Relaxed structures from a DFT study of these cases:
- atomic O on the Ru(0001) surface; 1.7 O atoms/nm²
- subsurface interstitial O under the Ru(0001) surface; 1.7 O atoms/nm²
- inward diffusion of O at the Ru(0001) surface; 1.7 O atoms/nm²
- outward diffusion of O at the Ru(0001) surface; 1.7 O atoms/nm²
- the transition state for diffusion of O into the Ru(0001) surface; 1.7 O atoms/nm²

They can include metastable forms, forms that only their symmetry keeps from distorting, and reference structures, such as a clean host or a free molecule. Many lattices were held, and may come from another functional. Learned potentials proposed many of the starting structures, and made any amorphous part.

A slab (1 O and 54 Ru atoms), relaxed in rev-vdW-DF2 with the first 18 atoms held:
55
Lattice="8.127 0 0 -4.0635 7.0382 0 0 0 24.2" pbc="T T F"
Ru 0 1.564 5.5
Ru 2.709 1.564 5.5
Ru 5.418 1.564 5.5
Ru -1.355 3.91 5.5
Ru 1.354 3.91 5.5
Ru 4.064 3.91 5.5
Ru -2.709 6.256 5.5
Ru 0 6.256 5.5
Ru 2.709 6.256 5.5
Ru 1.355 0.782 7.637
Ru 4.064 0.782 7.637
Ru 6.772 0.782 7.637
Ru 0 3.128 7.637
Ru 2.709 3.128 7.637
Ru 5.418 3.128 7.637
Ru -1.355 5.474 7.637
Ru 1.355 5.474 7.637
Ru 4.064 5.474 7.637
Ru 1.355 3.91 9.74
Ru -0.003 1.566 9.759
Ru 2.713 1.566 9.759
Ru 5.418 1.564 9.758
Ru -1.354 3.906 9.759
Ru 4.064 3.906 9.759
Ru -2.709 6.256 9.75
Ru 0.004 6.258 9.759
Ru 2.706 6.258 9.759
Ru 1.355 0.782 11.903
Ru 4.06 0.78 11.929
Ru 6.776 0.78 11.93
Ru 0 3.128 11.922
Ru 2.71 3.128 11.922
Ru 5.418 3.132 11.929
Ru -1.354 5.474 11.903
Ru 1.355 5.474 11.922
Ru 4.063 5.474 11.903
Ru 1.354 3.91 14.022
Ru -2.709 6.256 14.044
Ru -0.002 1.572 14.067
Ru 2.711 1.572 14.067
Ru 5.418 1.564 14.052
Ru -1.349 3.904 14.067
Ru 4.058 3.904 14.067
Ru 0.008 6.254 14.067
Ru 2.701 6.254 14.067
Ru 1.355 0.731 16.102
Ru 4.058 0.78 16.118
Ru 6.776 0.78 16.118
Ru 5.418 3.134 16.118
Ru -1.398 5.5 16.102
Ru 4.109 5.5 16.102
Ru -0.061 3.093 16.164
Ru 2.769 3.093 16.165
Ru 1.354 5.545 16.165
O 1.354 3.911 17.315

A slab (1 O and 54 Ru atoms), relaxed in rev-vdW-DF2 with the first 18 atoms held:
55
Lattice="8.127 0 0 -4.0635 7.0382 0 0 0 24.2" pbc="T T F"
Ru 0 1.564 5.5
Ru 2.709 1.564 5.5
Ru 5.418 1.564 5.5
Ru -1.355 3.91 5.5
Ru 1.354 3.91 5.5
Ru 4.064 3.91 5.5
Ru -2.709 6.256 5.5
Ru 0 6.256 5.5
Ru 2.709 6.256 5.5
Ru 1.355 0.782 7.637
Ru 4.064 0.782 7.637
Ru 6.772 0.782 7.637
Ru 0 3.128 7.637
Ru 2.709 3.128 7.637
Ru 5.418 3.128 7.637
Ru -1.355 5.474 7.637
Ru 1.355 5.474 7.637
Ru 4.064 5.474 7.637
Ru -0.003 1.545 9.754
Ru 2.714 1.545 9.754
Ru 5.419 1.564 9.752
Ru -1.372 3.916 9.754
Ru 1.356 3.91 9.751
Ru 4.083 3.916 9.755
Ru -2.708 6.256 9.759
Ru -0.013 6.269 9.755
Ru 2.725 6.269 9.754
Ru -0.148 3.04 11.839
Ru 2.863 3.04 11.839
Ru 1.358 5.648 11.839
Ru 1.358 0.771 11.975
Ru 4.04 0.765 11.976
Ru 6.803 0.765 11.975
Ru 5.421 3.158 11.976
Ru -1.36 5.478 11.975
Ru 4.076 5.478 11.975
O 1.358 3.909 12.641
Ru 5.424 1.562 14.117
Ru -2.702 6.254 14.122
Ru 0.003 1.574 14.152
Ru 2.718 1.575 14.152
Ru -1.34 3.9 14.153
Ru 4.06 3.9 14.152
Ru 0.018 6.251 14.153
Ru 2.703 6.251 14.152
Ru 1.36 3.908 14.544
Ru 1.361 0.761 16.204
Ru 4.081 0.787 16.195
Ru 6.768 0.786 16.195
Ru 5.424 3.114 16.196
Ru -1.364 5.482 16.205
Ru 4.087 5.482 16.204
Ru -0.071 3.081 16.334
Ru 2.792 3.083 16.335
Ru 1.361 5.561 16.334

A slab (1 O and 54 Ru atoms), relaxed in rev-vdW-DF2 with the first 18 atoms held:
55
Lattice="8.127 0 0 -4.0635 7.0382 0 0 0 24.2" pbc="T T F"
Ru 0 1.564 5.5
Ru 2.709 1.564 5.5
Ru 5.418 1.564 5.5
Ru -1.355 3.91 5.5
Ru 1.354 3.91 5.5
Ru 4.064 3.91 5.5
Ru -2.709 6.256 5.5
Ru 0 6.256 5.5
Ru 2.709 6.256 5.5
Ru 1.355 0.782 7.637
Ru 4.064 0.782 7.637
Ru 6.772 0.782 7.637
Ru 0 3.128 7.637
Ru 2.709 3.128 7.637
Ru 5.418 3.128 7.637
Ru -1.355 5.474 7.637
Ru 1.355 5.474 7.637
Ru 4.064 5.474 7.637
Ru -0.01 1.57 9.739
Ru 5.427 1.57 9.739
Ru -1.355 3.899 9.738
Ru 2.709 1.57 9.759
Ru 1.362 3.915 9.756
Ru 4.056 3.915 9.756
Ru 2.709 6.247 9.756
Ru -2.714 6.254 9.759
Ru 0.005 6.254 9.759
Ru 1.202 0.872 11.873
Ru 4.216 0.872 11.874
Ru 2.709 3.159 11.938
Ru -1.354 5.302 11.871
Ru 1.38 5.461 11.937
Ru 4.038 5.461 11.937
Ru 6.772 0.776 11.957
Ru 0.006 3.134 11.957
Ru 5.411 3.135 11.957
O 2.708 0.003 12.862
Ru -0.015 1.577 14.132
Ru 5.432 1.577 14.132
Ru -1.355 3.899 14.131
Ru 1.363 3.919 14.102
Ru 4.054 3.919 14.102
Ru 2.709 6.249 14.102
Ru 2.709 1.662 14.173
Ru -2.793 6.214 14.171
Ru 0.083 6.214 14.17
Ru 1.342 0.794 16.198
Ru 4.075 0.794 16.198
Ru 6.772 0.788 16.184
Ru -0.002 3.133 16.185
Ru 2.709 3.127 16.202
Ru 5.42 3.132 16.185
Ru -1.355 5.467 16.198
Ru 1.348 5.482 16.201
Ru 4.069 5.483 16.202

A slab (1 O and 54 Ru atoms), relaxed in rev-vdW-DF2 with the first 18 atoms held:
55
Lattice="8.127 0 0 -4.0635 7.0382 0 0 0 24.2" pbc="T T F"
Ru 0 1.564 5.5
Ru 2.709 1.564 5.5
Ru 5.418 1.564 5.5
Ru -1.355 3.91 5.5
Ru 1.354 3.91 5.5
Ru 4.064 3.91 5.5
Ru -2.709 6.256 5.5
Ru 0 6.256 5.5
Ru 2.709 6.256 5.5
Ru 1.355 0.782 7.637
Ru 4.064 0.782 7.637
Ru 6.772 0.782 7.637
Ru 0 3.128 7.637
Ru 2.709 3.128 7.637
Ru 5.418 3.128 7.637
Ru -1.355 5.474 7.637
Ru 1.355 5.474 7.637
Ru 4.064 5.474 7.637
Ru 0.055 1.596 9.71
Ru 5.363 1.596 9.71
Ru 2.709 6.193 9.71
Ru 2.709 1.561 9.777
Ru -1.355 3.919 9.78
Ru 1.352 3.911 9.777
Ru 4.066 3.911 9.777
Ru -2.701 6.252 9.78
Ru -0.008 6.252 9.78
Ru 6.772 0.782 11.56
Ru 1.362 0.788 11.962
Ru 4.055 0.788 11.962
Ru 0.009 3.132 11.962
Ru 2.708 3.129 11.987
Ru 5.409 3.132 11.962
Ru -1.355 5.474 11.983
Ru 1.355 5.464 11.962
Ru 4.062 5.465 11.962
O 6.772 0.782 13.438
Ru 2.708 1.546 14.134
Ru -1.355 3.902 14.144
Ru 1.337 3.92 14.134
Ru 4.079 3.92 14.134
Ru -2.717 6.261 14.145
Ru 0.006 6.261 14.144
Ru 0.128 1.638 14.286
Ru 5.289 1.638 14.285
Ru 2.708 6.108 14.286
Ru 2.708 3.128 16.229
Ru -1.355 5.475 16.214
Ru 1.373 0.767 16.268
Ru 4.043 0.767 16.267
Ru 6.771 0.783 16.317
Ru -0.005 3.153 16.267
Ru 5.421 3.153 16.267
Ru 1.331 5.466 16.267
Ru 4.086 5.466 16.268

A slab (1 O and 54 Ru atoms), relaxed in rev-vdW-DF2 with the first 18 atoms held:
55
Lattice="8.127 0 0 -4.0635 7.0382 0 0 0 24.2" pbc="T T F"
Ru 0 1.564 5.5
Ru 2.709 1.564 5.5
Ru 5.418 1.564 5.5
Ru -1.355 3.91 5.5
Ru 1.354 3.91 5.5
Ru 4.064 3.91 5.5
Ru -2.709 6.256 5.5
Ru 0 6.256 5.5
Ru 2.709 6.256 5.5
Ru 1.355 0.782 7.637
Ru 4.064 0.782 7.637
Ru 6.772 0.782 7.637
Ru 0 3.128 7.637
Ru 2.709 3.128 7.637
Ru 5.418 3.128 7.637
Ru -1.355 5.474 7.637
Ru 1.355 5.474 7.637
Ru 4.064 5.474 7.637
Ru 0 1.563 9.756
Ru 2.709 1.563 9.756
Ru 5.418 1.565 9.755
Ru -1.358 3.912 9.758
Ru 1.355 3.91 9.756
Ru 4.067 3.912 9.758
Ru -2.709 6.252 9.757
Ru -0.002 6.255 9.755
Ru 2.71 6.255 9.755
Ru 1.354 0.782 11.919
Ru 4.059 0.783 11.913
Ru 6.777 0.783 11.913
Ru 0.001 3.127 11.918
Ru 2.708 3.126 11.919
Ru 5.418 3.123 11.934
Ru -1.351 5.475 11.934
Ru 1.354 5.468 11.913
Ru 4.06 5.475 11.934
Ru 5.418 1.55 14.046
Ru 0.011 6.261 14.046
Ru 2.698 6.261 14.046
Ru -0.005 1.56 14.062
Ru 2.714 1.56 14.062
Ru -1.355 3.908 14.06
Ru 1.354 3.915 14.062
Ru 4.063 3.908 14.06
Ru -2.709 6.255 14.06
Ru 1.354 0.826 16.116
Ru 4.06 0.783 16.104
Ru 6.776 0.782 16.104
Ru 0.039 3.104 16.116
Ru 2.67 3.104 16.116
Ru 1.354 5.469 16.103
Ru 5.418 3.15 16.175
Ru -1.376 5.461 16.175
Ru 4.084 5.46 16.175
O 5.418 4.691 17.513

A slab (1 O and 54 Ru atoms), relaxed in rev-vdW-DF2 with the first 18 atoms held:
55
Lattice="8.127 0 0 -4.0635 7.0382 0 0 0 24.2" pbc="T T F"
Ru 0 1.564 5.5
Ru 2.709 1.564 5.5
Ru 5.418 1.564 5.5
Ru -1.355 3.91 5.5
Ru 1.354 3.91 5.5
Ru 4.064 3.91 5.5
Ru -2.709 6.256 5.5
Ru 0 6.256 5.5
Ru 2.709 6.256 5.5
Ru 1.355 0.782 7.637
Ru 4.064 0.782 7.637
Ru 6.772 0.782 7.637
Ru 0 3.128 7.637
Ru 2.709 3.128 7.637
Ru 5.418 3.128 7.637
Ru -1.355 5.474 7.637
Ru 1.355 5.474 7.637
Ru 4.064 5.474 7.637
Ru 2.709 1.566 9.749
Ru 1.357 3.909 9.75
Ru 4.062 3.909 9.749
Ru 0.002 1.565 9.759
Ru 5.416 1.565 9.759
Ru -1.354 3.907 9.757
Ru -2.711 6.258 9.756
Ru 0.003 6.258 9.757
Ru 2.709 6.254 9.759
Ru 1.356 0.795 11.915
Ru 4.063 0.795 11.915
Ru 6.773 0.782 11.916
Ru 0.013 3.122 11.914
Ru 2.71 3.128 11.929
Ru 5.407 3.122 11.914
Ru -1.354 5.474 11.908
Ru 1.367 5.466 11.914
Ru 4.053 5.467 11.915
Ru -1.353 3.793 14.002
Ru -2.809 6.314 14.004
Ru 0.103 6.314 14.002
Ru 0.016 1.572 14.107
Ru 2.711 1.565 14.103
Ru 5.404 1.572 14.107
Ru 1.358 3.908 14.103
Ru 4.063 3.908 14.103
Ru 2.71 6.238 14.106
O -1.352 5.473 15.005
Ru 6.774 0.781 16.141
Ru 1.343 0.812 16.189
Ru 4.077 0.811 16.188
Ru 0.021 3.102 16.187
Ru 2.711 3.127 16.156
Ru 5.399 3.101 16.188
Ru 1.388 5.469 16.187
Ru 4.031 5.469 16.189
Ru -1.341 5.467 16.861
